Relaxed crystal structures

YbBe2P2 (P-3m1), relaxed in r2SCAN+rVV10:
{"group": "P-3m1", "cell": {"a": 3.722, "c": 6.389}, "sites": [["Yb", "1a", 0, 0, 0], ["Be", "2d", "1/3", "2/3", 0.3713], ["P", "2d", "1/3", "2/3", 0.7212]]}

Be2HgP2 (P-3m1), relaxed in r2SCAN+rVV10:
{"group": "P-3m1", "cell": {"a": 3.653, "c": 6.644}, "sites": [["Hg", "1a", 0, 0, 0], ["Be", "2d", "1/3", "2/3", 0.3862], ["P", "2d", "1/3", "2/3", 0.719]]}

Li2UP2 (P-3m1), relaxed in r2SCAN+rVV10:
{"group": "P-3m1", "cell": {"a": 4.033, "c": 6.723}, "sites": [["U", "1a", 0, 0, 0], ["Li", "2d", "1/3", "2/3", 0.3818], ["P", "2d", "1/3", "2/3", 0.7673]]}

ThCu2P2 (P-3m1), relaxed in LAK:
{"group": "P-3m1", "cell": {"a": 4.066, "c": 6.558}, "sites": [["Th", "1a", 0, 0, 0], ["Cu", "2d", "1/3", "2/3", 0.3701], ["P", "2d", "1/3", "2/3", 0.7354]]}
